Relaxed structures: amorphous SiO2/HfO2 with an oxide layer of 75% W and 25% Th

Each slab has the added oxide between SiO2 below and HfO2 above. Learned potentials melted, quenched and relaxed it. DFT then relaxed only its middle, for up to 12 steps.

A slab (Hf24O118Si24Th2W6), relaxed in r2SCAN:
174
Lattice="10.5 0 0 0 10.5 0 0 0 31" pbc="T T F"
O 8.124 0.929 5.484
O 7.974 6.078 5.628
O 9.106 3.44 5.685
O 7.489 8.835 5.701
O 5.513 0.102 5.798
O 0.269 1.223 5.756
Si 9.298 1.867 6.122
Si 7.098 10.354 6.146
O 2.879 0.58 6.296
O 4.642 2.486 6.389
Si 8.251 4.642 6.407
O 5.643 7.14 6.421
Si 7.268 7.373 6.382
O 6.774 4.021 6.607
O 4.247 4.987 6.644
O 1.047 9.253 6.561
Si 1.318 0.357 6.677
Si 4.408 0.924 6.681
O 2.831 7.26 6.74
Si 5.257 3.793 7.075
Si 4.265 6.544 7.064
Si 1.547 7.996 7.467
O 9.171 1.807 7.743
O 0.276 7.023 7.75
O 7.22 0.104 7.758
O 9.016 5.047 7.796
O 8.074 7.434 7.815
O 1.049 0.831 8.214
O 4.71 0.629 8.271
Si 9.333 6.546 8.37
O 5.75 8.758 8.574
O 5.366 3.629 8.688
O 4.401 6.579 8.686
Si 6.03 10.327 8.812
Si 10.263 1.562 8.895
O 2.059 8.61 8.875
O 2.837 3.448 9.248
O 0.209 3.01 9.437
Si 5.06 7.701 9.633
O 1.148 5.41 9.741
Si 4.308 3.495 9.921
Si 1.464 3.848 9.955
O 9.467 6.694 9.997
O 9.951 0.656 10.241
O 6.419 0.334 10.281
Si 2.306 8.654 10.447
O 6.227 7.049 10.533
O 3.917 8.399 10.597
O 4.538 2.122 10.763
Si 0.352 6.354 10.796
O 4.355 4.736 10.98
O 1.335 7.571 11.147
O 1.759 10.034 11.062
Si 5.839 1.391 11.372
Si 0.386 0.263 11.534
O 1.754 3.684 11.524
O 6.873 2.659 11.621
Si 6.451 6.844 12.125
O 0.138 5.595 12.223
O 0.922 1.542 12.318
O 7.367 5.499 12.419
Si 4.178 5.147 12.552
O 7.023 8.204 12.735
O 10.025 9.949 12.688
O 5.723 0.627 12.761
O 9.177 3.244 12.779
Si 1.32 4.612 12.768
O 5.009 6.513 12.791
W 7.562 3.708 12.965
O 2.671 5.469 13.063
O 4.84 3.979 13.442
Si 1.224 1.989 13.834
Hf 6.365 9.604 13.946
O 1.008 3.609 13.993
O 4.397 8.982 14.19
O 2.757 1.714 14.255
Si 9.765 10.314 14.262
O 7.021 3.049 14.519
O 8.158 10.426 14.615
O 0.121 1.134 14.704
O 9.123 5.151 14.775
Th 4.531 2.669 15.207
O 5.357 0.447 15.418
O 10.044 9.154 15.387
O 2.087 9.339 15.515
O 6.829 8.298 15.621
W 3.847 9.764 15.716
O 3.59 4.597 16.531
W 9.385 5.304 16.461
Hf 8.244 9.249 16.587
O 3.312 0.936 16.698
O 9.772 7.081 16.739
O 0.605 4.765 16.878
Hf 0.913 8.452 16.898
O 4.404 8.632 16.926
O 8.926 3.328 17.012
O 5.958 2.957 17.122
O 7.77 0.684 17.209
O 7.657 5.557 17.156
O 2.039 6.814 17.275
W 7.551 2.397 17.638
Th 5.798 6.783 17.581
W 2.397 5.068 17.884
O 9.873 9.347 17.981
O 7.099 8.543 18.21
O 2.281 3.133 18.281
O 2.073 9.528 18.271
Hf 2.395 1.201 18.396
O 3.887 5.644 18.98
O 7.534 2.557 19.411
O 1.295 5.302 19.423
O 3.97 0.68 19.606
O 6.473 6.285 19.625
O 4.694 8.273 19.626
O 0.783 0.782 19.68
Hf 9.83 9.373 19.974
O 7.98 10.464 20.014
Hf 2.845 8.915 20.093
Hf 6.593 8.83 20.231
O 0.852 8.095 20.297
O 8.514 7.954 20.547
Hf 4.626 6.195 21.049
Hf 7.616 1.473 21.208
Hf 1.19 6.151 21.181
O 5.633 2.337 21.253
Hf 7.781 6.157 21.269
O 2.953 7.368 21.304
W 4.212 1.26 21.369
O 9.351 2.483 21.413
Hf 0.547 1.611 21.452
O 2.74 2.255 21.456
O 9.701 5.437 21.614
O 5.974 10.392 21.602
O 2.774 4.992 21.744
O 6.19 7.549 21.737
O 2.951 10.167 21.694
O 6.184 4.937 21.759
O 9.951 10.393 21.75
O 4.437 0.951 23.348
O 0.937 0.944 23.352
O 7.937 0.951 23.35
O 0.941 6.194 23.355
O 4.438 6.202 23.353
O 7.936 6.203 23.356
O 0.939 3.668 23.546
O 4.438 3.676 23.549
O 7.941 3.677 23.544
O 0.937 8.918 23.537
O 7.937 8.925 23.549
O 4.439 8.924 23.551
Hf 2.688 4.789 23.838
Hf 6.189 4.793 23.834
Hf 9.691 4.791 23.837
Hf 2.686 10.038 23.83
Hf 6.187 10.041 23.836
Hf 9.688 10.04 23.831
Hf 0.937 2.2 24.937
Hf 4.437 2.203 24.934
Hf 7.938 2.207 24.933
Hf 0.938 7.455 24.935
Hf 4.437 7.453 24.939
Hf 7.937 7.456 24.94
O 2.686 0.908 25.302
O 6.185 0.913 25.305
O 9.687 0.91 25.304
O 2.69 6.16 25.31
O 6.186 6.162 25.308
O 9.688 6.162 25.308
O 2.686 3.35 25.366
O 6.19 3.353 25.358
O 9.688 3.352 25.363
O 2.683 8.603 25.361
O 6.188 8.604 25.367
O 9.691 8.605 25.36

A slab (Hf24O118Si24Th2W6), relaxed in r2SCAN:
174
Lattice="10.5 0 0 0 10.5 0 0 0 31" pbc="T T F"
O 7.371 4.934 5.523
O 4.651 5.591 5.495
O 2.756 3.813 5.731
O 6.246 7.569 5.71
O 1.428 1.684 5.771
O 9.384 2.866 5.765
O 9.777 0.232 6.035
Si 6.162 5.963 6.012
O 4.251 1.66 6.197
Si 10.389 1.69 6.339
Si 3.29 5.213 6.314
O 2.093 6.323 6.326
O 6.211 10.37 6.336
Si 2.782 2.344 6.419
O 6.855 2.518 6.375
Si 8.045 3.649 6.352
O 8.3 8.687 6.483
O 0.492 8.458 6.673
Si 6.706 8.83 6.656
Si 5.757 1.38 6.81
Si 9.676 9.382 6.919
Si 1.117 7.121 7.365
O 6.214 5.723 7.618
O 8.59 4.231 7.791
O 3.717 4.89 7.844
O 10.267 6.33 7.851
O 10.495 1.789 7.97
O 2.528 2.356 8.038
O 6.161 8.542 8.153
O 5.701 1.542 8.423
O 9.468 9.701 8.489
Si 9.78 4.975 8.617
Si 5.046 5.304 8.65
O 2.06 7.514 8.636
O 0.676 4.146 8.655
Si 1.121 2.605 8.812
O 5.233 3.894 9.503
O 4.445 6.605 9.494
Si 6.695 8.279 9.712
Si 5.416 2.279 9.8
Si 3.047 7.363 9.912
O 9.128 5.273 10.054
O 6.87 6.701 10.139
Si 9.189 9.919 10.057
O 8.168 8.7 10.223
O 1.238 2.192 10.318
O 3.294 8.938 10.327
O 8.367 0.754 10.475
O 4.412 1.134 10.492
O 5.783 9.284 10.586
O 6.62 2.457 10.903
Si 4.383 10.01 10.913
Si 7.995 5.895 11.043
O 2.381 6.452 11.106
O 10.465 9.908 11.06
Si 8.058 1.927 11.546
O 9.463 2.782 11.592
Si 0.594 2.72 11.705
O 7.15 4.846 11.913
O 1.176 4.189 12.056
O 3.818 4.365 12.064
O 8.879 6.813 12.064
Si 2.456 5.212 12.174
O 4.183 10.023 12.506
O 1.088 1.476 12.628
W 0.219 10.304 12.962
O 7.564 1.788 13.081
Th 5.666 3.699 13.093
O 9.002 9.289 13.118
Si 8.687 7.729 13.356
O 1.379 9.192 13.486
O 2.333 5.867 13.711
O 7.099 7.634 13.818
Si 4.587 0.169 13.907
O 4.486 1.81 13.865
O 4.987 6.112 13.906
O 10.07 0.615 14.428
O 5.945 10.142 14.566
O 7.182 4.809 14.725
O 9.425 7.124 14.674
W 6.44 6.357 14.982
O 3.364 10.431 14.988
O 3.878 4.144 15.085
Th 7.95 0.561 15.23
W 3.313 5.991 15.28
O 3.374 7.82 15.476
Hf 3.872 2.272 15.93
O 6.087 2.316 15.89
O 8.784 9.232 16.134
Si 9.051 7.673 16.188
O 5.105 6.129 16.357
O 7.462 7.061 16.503
O 2.215 5.651 16.627
O 1.97 2.192 16.724
W 3.588 9.501 16.678
O 9.797 1.869 16.816
O 4.357 0.581 17.151
O 10.132 7.096 17.19
O 7.377 0.724 17.48
O 2.034 9.535 17.478
O 4.759 8.514 17.576
O 4.537 3.142 17.654
W 6.4 2.177 17.788
W 0.591 2.232 17.926
O 0.201 4.006 18.141
O 7.583 3.403 18.201
Hf 0.854 5.98 18.328
Hf 5.965 6.91 18.271
O 0.21 0.708 19.011
O 7.427 5.856 19.023
O 4.924 5.514 19.229
O 1.872 7.514 19.158
O 5.767 1.638 19.398
O 2.159 2.458 19.422
Hf 3.681 3.882 19.379
Hf 1.204 9.399 19.603
O 2.237 5.175 19.707
O 9.927 6.08 19.761
Hf 8.513 4.475 19.937
O 2.801 10.308 20.048
O 5.991 7.751 20.053
O 9.405 2.689 20.185
O 9.636 9.256 20.437
Hf 9.557 0.883 20.925
O 6.799 3.932 20.911
Hf 6.107 6.088 21.049
O 4.152 3.075 21.08
Hf 2.754 1.419 21.167
Hf 2.427 6.705 21.156
Hf 9.826 7.378 21.348
Hf 6.03 2.028 21.37
O 1.209 8.327 21.387
O 0.877 0.745 21.736
O 7.708 0.826 21.689
O 8.113 6.028 21.666
O 4.525 0.703 21.829
O 0.797 5.89 21.846
O 4.243 5.964 21.778
O 2.624 1.88 23.421
O 6.118 1.879 23.415
O 9.627 1.882 23.413
O 2.624 7.129 23.417
O 6.122 7.13 23.417
O 9.625 7.133 23.415
O 2.622 4.607 23.611
O 6.119 4.608 23.606
O 9.621 4.61 23.608
O 2.625 9.855 23.609
O 6.12 9.858 23.613
O 9.624 9.862 23.609
Hf 0.875 0.478 23.902
Hf 4.372 0.476 23.906
Hf 7.872 0.475 23.9
Hf 0.871 5.726 23.9
Hf 4.371 5.727 23.902
Hf 7.871 5.727 23.9
Hf 2.622 3.142 25.002
Hf 6.12 3.141 24.996
Hf 9.622 3.14 24.995
Hf 2.622 8.391 25
Hf 6.122 8.39 25.001
Hf 9.623 8.393 24.997
O 0.872 1.852 25.372
O 4.373 1.853 25.375
O 7.873 1.852 25.366
O 0.869 4.293 25.426
O 4.372 4.294 25.428
O 7.869 4.291 25.422
O 0.873 7.104 25.369
O 4.372 7.102 25.372
O 7.873 7.102 25.369
O 0.873 9.545 25.426
O 4.371 9.543 25.433
O 7.872 9.543 25.426

A slab (Hf24O118Si24Th2W6), relaxed in r2SCAN:
174
Lattice="10.5 0 0 0 10.5 0 0 0 31" pbc="T T F"
O 0.847 8.879 5.392
O 0.932 1.259 5.608
O 0.265 6.257 5.719
O 2.784 7.264 5.735
Si 1.23 7.497 6.162
Si 0.783 10.255 6.243
O 1.045 3.868 6.313
O 5.348 8.243 6.345
O 8.918 4.305 6.381
O 4.71 5.647 6.472
Si 10.377 4.962 6.626
Si 4.135 7.156 6.591
Si 1.398 2.364 6.737
O 9.794 10.191 6.84
O 8.168 1.87 6.963
O 2.973 2.084 7.039
O 4.761 0.127 7.129
O 6.418 3.913 7.159
Si 7.937 3.423 7.336
O 7.31 9.97 7.344
O 2.071 10.156 7.262
Si 5.804 9.42 7.413
Si 8.584 0.428 7.587
Si 3.33 0.616 7.668
Si 5.347 4.935 7.788
O 1.03 7.616 7.792
O 0.608 2.029 8.118
O 10.328 5.417 8.188
O 3.703 7.353 8.15
O 4.253 4.157 8.697
O 5.888 6.121 8.81
O 8.192 3.64 8.91
O 5.713 8.797 8.916
Si 0.256 6.779 8.957
O 9.165 0.664 9.108
Si 4.938 7.411 9.207
O 3.46 0.611 9.276
Si 0.004 1.502 9.528
O 9.619 7.889 9.503
O 2.505 2.898 10.166
Si 3.709 3.966 10.229
O 1.161 0.736 10.358
Si 8.703 3.566 10.394
O 0.764 6.185 10.393
Si 2.663 1.306 10.464
O 10.08 2.737 10.477
O 4.582 7.442 10.767
O 8.894 5.079 10.864
O 3.188 5.335 10.864
Si 9.248 8.456 11
O 7.615 2.814 11.317
O 7.75 8.961 11.329
O 4.706 3.34 11.377
Si 10.13 5.867 11.539
O 10.215 9.623 11.592
O 3.54 1.089 11.821
Si 3.668 6.572 11.786
O 9.527 7.247 12.062
O 2.529 7.466 12.44
Si 4.469 2.24 12.574
Si 7.247 3.14 12.842
O 0.053 4.98 12.797
O 5.676 9.976 12.789
O 6.765 7.229 12.898
O 6.755 4.646 13.049
O 4.505 6.008 13.086
O 5.985 2.159 13.225
W 7.06 9.068 13.168
Si 10.219 9.923 13.192
O 0.556 0.83 13.418
Si 6.043 5.972 13.593
O 8.621 10.088 13.598
O 8.657 3.129 13.725
O 3.444 2.533 13.838
Si 10.064 3.984 13.961
O 0.451 8.841 14.089
O 0.886 3.143 14.196
W 1.932 1.552 14.457
Th 2.492 8.102 14.555
O 2.759 10.468 14.556
O 6.658 8.74 14.969
O 6.268 5.964 15.197
O 1.099 6.444 15.301
O 9.756 4.776 15.365
O 4.098 7.308 15.852
O 1.471 1.655 16.179
Hf 5.888 7.705 16.513
Th 7.704 4.703 16.649
O 4.407 1.663 16.662
W 0.559 5.577 16.772
O 8.073 7.131 16.787
O 0.174 9.739 16.751
O 4.77 9.507 16.921
O 1.938 4.479 17.098
O 9.515 1.746 17.315
Hf 9.143 8.573 17.572
W 0.433 0.753 17.734
O 7.9 10.023 17.67
W 4.232 0.425 17.831
O 9.657 4.97 17.803
O 0.74 7.058 17.845
O 7.031 2.895 18.041
O 6.192 5.397 17.956
O 2.409 0.241 18.054
Hf 7.769 1.189 18.848
O 6.175 8.088 18.76
Hf 2.535 3.732 18.884
O 5.777 0.355 18.991
O 1.125 2.292 18.98
O 10.071 0.039 19.178
O 4.102 2.408 19.203
O 9.398 7.958 19.441
Hf 5.957 4.055 19.473
O 4.07 5.022 19.548
O 3.99 9.326 19.679
O 1.553 5.24 19.886
O 9.115 2.127 20.12
Hf 0.757 7.092 20.055
W 5.835 9.073 20.173
O 1.134 9.038 20.408
O 7.464 4.711 20.544
O 6.569 2.236 20.565
O 7.552 9.813 20.565
Hf 0.677 2.044 20.956
O 2.44 3.317 21.083
Hf 9.496 9.225 21.08
O 2.422 0.795 21.241
Hf 4.189 1.964 21.209
Hf 3.184 5.264 21.314
O 2.579 7.19 21.261
Hf 2.902 9.309 21.335
O 5.423 7.877 21.448
Hf 8.186 3.173 21.471
O 4.943 0.141 21.705
O 4.879 3.905 21.706
O 10.179 7.398 21.744
O 10.286 0.417 21.808
O 10.238 3.645 21.765
O 3.727 2.117 23.357
O 8.974 2.115 23.354
O 3.722 5.609 23.359
O 8.971 5.609 23.361
O 3.725 9.108 23.36
O 8.973 9.106 23.359
O 6.251 2.111 23.549
O 0.999 2.112 23.554
O 0.997 5.611 23.562
O 6.248 5.609 23.556
O 0.999 9.108 23.557
O 6.249 9.109 23.554
Hf 5.137 0.361 23.843
Hf 10.387 0.36 23.841
Hf 5.134 3.86 23.842
Hf 10.384 3.86 23.846
Hf 5.134 7.358 23.843
Hf 10.384 7.36 23.849
Hf 2.472 2.111 24.941
Hf 7.721 2.111 24.938
Hf 2.47 5.609 24.946
Hf 7.719 5.609 24.944
Hf 2.47 9.108 24.944
Hf 7.72 9.108 24.942
O 3.765 0.362 25.313
O 9.013 0.363 25.308
O 3.763 3.86 25.316
O 9.013 3.859 25.318
O 3.762 7.359 25.314
O 9.012 7.36 25.319
O 1.324 0.361 25.367
O 6.574 0.362 25.367
O 1.322 3.858 25.373
O 6.572 3.859 25.367
O 1.322 7.362 25.377
O 6.571 7.36 25.37
